Relaxed structures from a DFT study of interstitial Zn in Ta2O5 (C2/c)

They can include metastable forms and reference structures, such as a clean host or a free molecule. Learned potentials proposed many of the starting structures, and made any amorphous part.

A periodic cell (O50Ta20Zn, charge +2), relaxed in r2SCAN:
71
Lattice="6.4114 -7.3006 0.0282 -7.7548 -2.4335 5.341 -5.068 -7.3006 -5.3974" pbc="T T T"
Ta -0.797 -13.453 -4.133
O -5.386 -6.775 -4.064
Ta -3.599 -10.944 -3.999
Ta -3.563 -6.226 -3.937
O -1.783 -14.953 -3.382
O -1.753 -10.071 -3.413
O -4.265 -9.442 -2.89
O 2.125 -11.894 -2.808
O -0.747 -12.402 -2.612
O -7.164 -10.008 -2.578
O -0.762 -7.551 -2.571
O -3.266 -11.822 -2.046
O 3.149 -9.372 -1.99
O -3.266 -6.937 -2.029
Ta -1.413 -10.924 -1.451
Ta -7.833 -8.515 -1.474
O 0.369 -10.223 -1.361
O -6.067 -7.787 -1.395
Ta -1.402 -6.028 -1.447
Ta -4.231 -13.356 -1.331
O -6.082 -12.721 -1.328
Ta -4.294 -8.499 -1.305
O 0.36 -5.327 -1.344
Ta 2.15 -10.89 -1.193
Ta 2.121 -6.057 -1.24
O -8.842 -11.814 -0.76
O -2.488 -14.268 -0.716
O -2.442 -9.382 -0.731
O 3.978 -6.942 -0.69
O -2.431 -4.503 -0.703
O -4.957 -9.999 -0.205
O -4.957 -5.144 -0.203
O 1.47 -2.715 -0.184
O -5.001 -14.81 -0.069
O 1.466 -7.571 -0.145
O -7.86 -14.311 0.066
O -1.465 -11.909 0.101
O -7.83 -9.461 0.109
O -1.41 -7.013 0.117
O -1.414 -2.148 0.147
O -10.338 -10.111 0.61
O -3.938 -7.652 0.635
O -3.995 -12.501 0.673
O 2.481 -5.214 0.678
O -3.934 -2.783 0.661
Zn -6.335 -13.519 0.937
Ta -8.511 -10.943 1.208
Ta -2.07 -8.507 1.193
Ta -8.536 -6.095 1.212
Ta -2.058 -3.66 1.24
O -6.697 -11.674 1.319
O -0.322 -9.272 1.3
O -6.767 -6.82 1.268
Ta -4.997 -6.13 1.344
O -0.303 -4.381 1.349
Ta -4.866 -10.84 1.422
Ta 1.434 -8.55 1.421
O -3.117 -5.212 1.949
O -3.104 -10.065 1.971
O -9.539 -7.65 1.955
O -5.665 -9.435 2.502
O 0.757 -7.053 2.535
O -5.633 -4.614 2.459
O -2.092 -7.574 2.78
O -8.515 -5.123 2.775
O -4.616 -6.961 3.316
O -4.61 -2.093 3.332
Ta -2.821 -6.046 3.794
Ta -2.741 -10.93 3.939
O -0.974 -10.224 4.019
Ta -5.617 -3.66 4.02

A periodic cell (O120Ta48Zn, charge +2), relaxed in r2SCAN:
169
Lattice="-12.8228 0 -0.0563 -3.7247 7.3006 -10.7666 -3.7247 -7.3006 -10.7666" pbc="T T T"
O -17.807 -0.38 -20.908
O -7.78 0.522 -20.184
O -10.575 -0.367 -19.533
O -13.078 0.26 -19.019
O -15.981 -0.27 -18.752
O -12.073 -2.092 -18.17
O -18.485 0.353 -18.195
Ta -10.229 -1.224 -17.573
Ta -16.608 1.247 -17.623
O -8.457 -0.497 -17.498
Ta -13.067 1.229 -17.452
O -14.844 1.947 -17.539
Ta -6.691 -1.217 -17.395
O -17.665 -2.086 -16.884
O -11.244 0.336 -16.862
O -17.642 2.779 -16.877
O -7.371 -2.717 -16.311
O -13.762 -0.269 -16.341
O -7.337 2.164 -16.284
O -16.626 0.274 -16.054
O -10.234 -2.169 -16
O -10.222 2.69 -16.044
O -12.753 -2.777 -15.484
O -6.331 -0.349 -15.467
O -12.728 2.079 -15.506
Ta -17.304 -1.211 -14.955
Ta -10.932 -3.668 -14.894
Ta -10.895 1.191 -14.915
O -15.519 2.91 -14.85
Ta -17.286 3.618 -14.919
O -9.155 -4.391 -14.815
O -15.54 -1.942 -14.834
Ta -13.766 -1.216 -14.768
O -9.121 0.483 -14.817
Ta -13.741 3.623 -14.782
Ta -7.398 -3.681 -14.741
Ta -7.35 1.194 -14.717
O -5.518 -2.78 -14.163
O -11.919 -0.35 -14.171
O -11.912 4.521 -14.187
O -5.497 2.084 -14.142
O -14.432 5.128 -13.677
O -14.453 -4.622 -13.632
O -8.023 -2.168 -13.622
O -14.423 0.283 -13.649
O -8.009 2.702 -13.612
O -17.32 -5.145 -13.382
O -17.317 -0.273 -13.371
O -10.896 2.168 -13.353
O -17.303 4.593 -13.358
O -10.925 -2.706 -13.324
O -7.022 -4.525 -12.789
O -13.432 -2.083 -12.807
O -7 0.345 -12.777
O -13.401 2.792 -12.822
O -6.996 5.217 -12.779
Ta -5.222 -3.609 -12.318
Ta -11.583 -6.09 -12.228
Ta -11.568 -1.181 -12.224
Ta -5.152 1.243 -12.201
O -16.203 1.951 -12.172
Ta -11.554 3.681 -12.249
Ta -5.154 6.099 -12.199
O -9.814 -5.365 -12.125
Ta -14.384 -3.633 -12.1
O -16.234 -2.989 -12.089
Ta -8.02 -1.197 -12.051
O -9.797 -0.491 -12.126
Ta -14.418 1.266 -12.091
O -9.784 4.384 -12.143
Ta -14.431 6.067 -12.107
Ta -8.046 -6.08 -12.031
Ta -8.009 3.669 -12.046
O -12.634 -4.535 -11.479
O -6.175 -2.078 -11.475
O -12.589 0.361 -11.492
O -6.171 2.781 -11.46
O -12.583 5.211 -11.497
O -15.095 -0.243 -10.972
O -15.097 4.588 -10.966
O -8.683 -2.703 -10.936
O -8.685 2.17 -10.927
O -8.688 7.017 -10.922
O -15.155 -5.077 -10.833
O -11.584 -7.045 -10.653
O -5.19 -4.578 -10.651
O -11.622 -2.164 -10.659
O -11.559 2.721 -10.665
O -5.146 0.279 -10.625
O -5.165 5.146 -10.622
O -7.677 -5.223 -10.099
O -14.147 -2.767 -10.093
O -7.669 -0.343 -10.092
O -14.077 2.098 -10.13
O -7.669 4.516 -10.094
Zn -3.662 -3.77 -9.78
Ta -12.219 1.242 -9.559
Ta -5.879 -6.158 -9.517
O -10.481 -4.358 -9.453
Ta -12.259 -3.661 -9.531
Ta -5.875 -1.18 -9.51
O -10.463 0.498 -9.453
Ta -5.829 3.633 -9.512
Ta -12.218 6.034 -9.541
Ta -8.698 -3.663 -9.363
O -4.039 -1.922 -9.405
Ta -15.028 -1.101 -9.36
Ta -8.694 1.222 -9.351
O -4.053 2.929 -9.419
Ta -15.102 3.634 -9.388
O -10.46 5.323 -9.444
Ta -8.695 6.041 -9.353
Ta -15.05 -6.237 -9.334
O -13.27 -5.225 -8.795
O -6.836 -2.769 -8.793
O -13.25 -0.326 -8.802
O -6.852 2.093 -8.771
O -13.261 4.52 -8.805
O -9.351 -2.16 -8.256
O -2.956 -4.596 -8.18
O -2.98 0.315 -8.214
O -9.369 2.708 -8.238
O -2.942 5.151 -8.219
O -5.823 -5.112 -7.993
O -12.261 -2.698 -7.965
O -12.245 2.176 -7.974
O -5.834 -0.252 -7.934
O -5.836 4.591 -7.935
O -8.33 -4.522 -7.424
O -14.761 -2.069 -7.419
O -8.342 0.352 -7.41
O -14.762 2.787 -7.434
Ta -12.921 3.67 -6.851
Ta -6.502 -3.632 -6.834
Ta -12.911 -1.201 -6.828
O -11.135 -0.494 -6.763
Ta -6.52 1.256 -6.816
O -11.148 4.383 -6.758
O -4.711 -2.934 -6.747
Ta -9.36 -1.196 -6.683
O -4.738 1.958 -6.72
Ta -9.376 3.673 -6.665
Ta -2.932 -3.598 -6.562
Ta -2.968 1.264 -6.618
O -7.512 -2.086 -6.1
O -13.938 0.35 -6.119
O -7.537 2.786 -6.079
O -10.02 -2.713 -5.581
O -10.041 2.164 -5.551
O -3.619 -0.265 -5.524
O -12.909 -2.166 -5.267
O -6.512 0.277 -5.255
O -12.927 2.701 -5.285
O -2.597 -2.78 -4.684
O -9.018 -0.354 -4.733
O -2.619 2.091 -4.694
Ta -7.167 -1.236 -4.153
Ta -13.582 1.184 -4.184
O -5.395 -1.943 -4.057
O -11.815 0.475 -4.085
Ta -10.036 1.174 -4
Ta -3.626 -1.221 -3.947
O -1.783 -0.347 -3.377
O -8.217 2.083 -3.395
O -4.306 0.271 -2.843
O -7.184 -0.273 -2.575
O -9.697 0.333 -2.041
O -12.475 -0.498 -1.396
O -2.455 0.355 -0.697

A periodic cell (O50Ta20Zn, charge +2), relaxed in HSE06:
71
Lattice="6.4114 -7.3006 0.0282 -7.7548 -2.4335 5.341 -5.068 -7.3006 -5.3974" pbc="T T T"
Ta -0.795 -13.444 -4.136
O -5.385 -6.742 -4.065
Ta -3.594 -10.938 -3.994
Ta -3.565 -6.214 -3.932
O -1.779 -14.943 -3.377
O -1.753 -10.063 -3.406
O -4.252 -9.449 -2.872
O 2.133 -11.894 -2.8
O -0.761 -12.397 -2.628
O -7.179 -10.002 -2.599
O -0.775 -7.544 -2.591
O -3.268 -11.831 -2.05
O 3.149 -9.378 -1.994
O -3.269 -6.944 -2.038
Ta -1.416 -10.931 -1.456
Ta -7.835 -8.522 -1.479
Ta -1.405 -6.033 -1.453
O 0.366 -10.256 -1.361
O -6.067 -7.822 -1.394
Ta -4.229 -13.36 -1.324
O -6.081 -12.753 -1.321
Ta -4.291 -8.507 -1.3
O 0.36 -5.361 -1.344
Ta 2.151 -10.894 -1.198
Ta 2.126 -6.062 -1.236
O -8.841 -11.821 -0.755
O -2.49 -14.275 -0.711
O -2.441 -9.39 -0.724
O 3.981 -6.949 -0.681
O -2.432 -4.511 -0.697
O -4.944 -9.994 -0.186
O -4.942 -5.136 -0.184
O 1.484 -2.709 -0.165
O 1.48 -7.564 -0.127
O -4.988 -14.801 -0.05
O -7.869 -14.314 0.056
O -1.479 -11.916 0.084
O -7.845 -9.468 0.091
O -1.424 -7.018 0.097
O -1.427 -2.154 0.13
O -10.34 -10.099 0.606
O -3.941 -7.644 0.628
O -3.995 -12.495 0.668
O 2.482 -5.209 0.672
O -3.936 -2.777 0.651
Zn -6.334 -13.516 0.929
Ta -8.514 -10.942 1.204
Ta -2.072 -8.5 1.186
Ta -8.542 -6.09 1.209
Ta -2.06 -3.654 1.234
O -6.7 -11.654 1.317
O -0.321 -9.237 1.301
O -6.769 -6.787 1.268
Ta -4.997 -6.125 1.348
O -0.302 -4.348 1.348
Ta -4.865 -10.84 1.428
Ta 1.438 -8.542 1.424
O -3.106 -10.057 1.976
O -9.539 -7.645 1.961
O -3.113 -5.206 1.961
O -5.65 -9.442 2.519
O -5.618 -4.621 2.478
O 0.772 -7.059 2.555
O -2.105 -7.566 2.761
O -8.528 -5.117 2.757
O -4.613 -6.965 3.311
O -4.611 -2.101 3.324
Ta -2.821 -6.053 3.797
Ta -2.746 -10.937 3.936
O -0.974 -10.258 4.017
Ta -5.612 -3.666 4.027

A periodic cell (O50Ta20Zn, charge +1, net moment 1 μB), relaxed in HSE06:
71
Lattice="6.4114 -7.3006 0.0282 -7.7548 -2.4335 5.341 -5.068 -7.3006 -5.3974" pbc="T T T"
Ta -0.771 -13.414 -4.155
O -5.373 -6.758 -4.06
Ta -3.591 -10.948 -3.989
Ta -3.558 -6.214 -3.926
O -1.777 -14.938 -3.379
O -1.746 -10.063 -3.411
O -4.255 -9.45 -2.871
O 2.13 -11.884 -2.815
O -0.759 -12.407 -2.613
O -7.176 -9.995 -2.594
O -0.774 -7.546 -2.596
O -3.256 -11.815 -2.053
O 3.148 -9.384 -1.997
O -3.267 -6.946 -2.029
Ta -1.42 -10.937 -1.461
Ta -7.836 -8.506 -1.487
Ta -1.409 -6.031 -1.454
O 0.364 -10.248 -1.366
O -6.059 -7.825 -1.384
Ta -4.245 -13.347 -1.315
O -6.049 -12.75 -1.313
Ta -4.284 -8.515 -1.297
O 0.356 -5.363 -1.347
Ta 2.139 -10.912 -1.186
Ta 2.123 -6.066 -1.238
O -8.851 -11.814 -0.755
O -2.459 -14.27 -0.705
O -2.439 -9.389 -0.728
O 3.974 -6.962 -0.688
O -2.428 -4.514 -0.711
O -4.941 -10.001 -0.185
O -4.958 -5.143 -0.193
O 1.48 -2.703 -0.158
O -4.965 -14.821 -0.052
O 1.47 -7.562 -0.121
O -7.865 -14.331 0.071
O -1.477 -11.9 0.093
O -7.847 -9.469 0.085
O -1.424 -7.025 0.094
O -1.427 -2.169 0.123
O -10.345 -10.105 0.611
O -3.942 -7.649 0.63
O -3.937 -2.774 0.643
O -3.992 -12.5 0.669
O 2.47 -5.209 0.673
Zn -6.328 -13.515 0.885
Ta -8.51 -10.938 1.195
Ta -2.061 -8.506 1.19
Ta -8.53 -6.094 1.197
Ta -2.06 -3.666 1.25
O -6.699 -11.665 1.311
O -0.313 -9.236 1.314
O -6.765 -6.781 1.267
O -0.298 -4.36 1.347
Ta -4.863 -10.846 1.433
Ta 1.456 -8.53 1.436
Ta -4.97 -6.127 1.364
O -3.154 -5.188 1.879
O -3.108 -10.06 1.969
O -9.531 -7.647 1.965
O -5.659 -9.456 2.514
O -5.624 -4.626 2.492
O 0.774 -7.067 2.564
O -2.112 -7.554 2.747
O -8.528 -5.119 2.752
O -4.649 -6.981 3.322
O -4.611 -2.106 3.333
Ta -2.848 -6.023 3.766
Ta -2.76 -10.95 3.937
O -0.986 -10.254 4.015
Ta -5.625 -3.658 4.031

A periodic cell (O50Ta20Zn, charge +2), relaxed in DD-RSH-CAM:
71
Lattice="6.4114 -7.3006 0.0282 -7.7548 -2.4335 5.341 -5.068 -7.3006 -5.3974" pbc="T T T"
Ta -0.796 -13.436 -4.142
O -5.382 -6.71 -4.065
Ta -3.593 -10.934 -3.985
Ta -3.559 -6.211 -3.927
O -1.776 -14.931 -3.37
O -1.754 -10.055 -3.397
O -4.237 -9.46 -2.85
O 2.136 -11.884 -2.806
O -0.773 -12.385 -2.644
O -7.195 -9.99 -2.622
O -0.788 -7.537 -2.613
O -3.269 -11.841 -2.055
O 3.147 -9.385 -1.998
O -3.273 -6.949 -2.046
Ta -1.42 -10.936 -1.46
Ta -7.84 -8.528 -1.488
Ta -1.409 -6.039 -1.461
O 0.365 -10.287 -1.36
O -6.068 -7.855 -1.393
Ta -4.223 -13.368 -1.319
O -6.082 -12.785 -1.304
Ta -4.289 -8.511 -1.29
O 0.359 -5.395 -1.344
Ta 2.152 -10.903 -1.197
Ta 2.129 -6.066 -1.227
O -2.493 -14.283 -0.703
O -8.843 -11.831 -0.749
O -2.441 -9.399 -0.714
O 3.984 -6.952 -0.673
O -2.432 -4.52 -0.697
O -4.931 -9.984 -0.166
O -4.925 -5.128 -0.163
O 1.497 -7.552 -0.107
O 1.498 -2.699 -0.144
O -4.978 -14.788 -0.027
O -7.864 -14.307 0.056
O -1.496 -11.926 0.067
O -7.857 -9.482 0.07
O -1.444 -7.031 0.077
O -1.443 -2.163 0.109
O -10.34 -10.089 0.6
O -3.944 -7.635 0.622
O -3.939 -2.767 0.637
O -4 -12.489 0.665
O 2.487 -5.198 0.663
Zn -6.325 -13.506 0.916
Ta -8.515 -10.941 1.197
Ta -2.077 -8.498 1.181
Ta -8.543 -6.087 1.202
Ta -2.068 -3.651 1.223
O -6.7 -11.653 1.313
O -0.32 -9.201 1.301
O -6.766 -6.756 1.268
O -0.305 -4.314 1.345
Ta -4.864 -10.837 1.435
Ta 1.444 -8.539 1.431
Ta -4.99 -6.118 1.357
O -3.113 -10.052 1.981
O -9.539 -7.637 1.97
O -3.106 -5.197 1.973
O -5.635 -9.454 2.54
O -5.602 -4.632 2.5
O 0.787 -7.067 2.571
O -2.12 -7.557 2.742
O -8.545 -5.109 2.738
O -4.612 -6.973 3.309
O -4.611 -2.11 3.316
Ta -2.826 -6.061 3.79
Ta -2.75 -10.939 3.928
O -0.975 -10.293 4.014
Ta -5.607 -3.669 4.034

A periodic cell (O50Ta20Zn, charge +1, net moment 1 μB), relaxed in DD-RSH-CAM:
71
Lattice="6.4114 -7.3006 0.0282 -7.7548 -2.4335 5.341 -5.068 -7.3006 -5.3974" pbc="T T T"
Ta -0.766 -13.404 -4.158
O -5.368 -6.729 -4.055
Ta -3.589 -10.944 -3.982
Ta -3.554 -6.209 -3.921
O -1.776 -14.93 -3.373
O -1.749 -10.055 -3.402
O -4.24 -9.459 -2.852
O 2.138 -11.879 -2.816
O -0.773 -12.398 -2.625
O -7.193 -9.986 -2.617
O -0.788 -7.539 -2.618
O -3.257 -11.825 -2.059
O 3.147 -9.39 -2.003
O -3.269 -6.952 -2.038
Ta -1.425 -10.942 -1.465
Ta -7.839 -8.511 -1.495
Ta -1.411 -6.039 -1.461
O 0.362 -10.282 -1.367
O -6.061 -7.859 -1.384
Ta -4.245 -13.351 -1.309
O -6.04 -12.781 -1.3
Ta -4.282 -8.52 -1.289
O 0.354 -5.397 -1.346
Ta 2.139 -10.919 -1.189
Ta 2.125 -6.069 -1.233
O -2.462 -14.281 -0.696
O -8.858 -11.82 -0.743
O -2.441 -9.397 -0.72
O 3.976 -6.966 -0.678
O -2.429 -4.522 -0.711
O -4.928 -9.99 -0.165
O -4.943 -5.135 -0.18
O 1.487 -7.552 -0.102
O 1.491 -2.694 -0.138
O -4.954 -14.811 -0.031
O -7.861 -14.333 0.083
O -1.494 -11.91 0.076
O -7.859 -9.48 0.065
O -1.441 -7.036 0.074
O -1.443 -2.178 0.101
O -10.343 -10.094 0.606
O -3.943 -7.638 0.621
O -3.939 -2.765 0.628
O -3.995 -12.495 0.666
O 2.474 -5.199 0.665
Zn -6.319 -13.509 0.878
Ta -8.51 -10.939 1.186
Ta -2.066 -8.502 1.185
Ta -8.529 -6.091 1.192
Ta -2.066 -3.661 1.241
O -6.7 -11.656 1.307
O -0.312 -9.201 1.313
O -6.759 -6.743 1.267
O -0.3 -4.325 1.345
Ta -4.864 -10.846 1.438
Ta 1.46 -8.526 1.441
Ta -4.958 -6.115 1.372
O -3.15 -5.172 1.881
O -3.115 -10.052 1.975
O -9.531 -7.64 1.973
O -5.645 -9.47 2.534
O -5.607 -4.633 2.513
O 0.791 -7.074 2.58
O -2.126 -7.546 2.727
O -8.544 -5.109 2.733
O -4.659 -6.995 3.312
O -4.611 -2.113 3.325
Ta -2.857 -6.034 3.769
Ta -2.763 -10.953 3.929
O -0.987 -10.288 4.014
Ta -5.62 -3.662 4.039
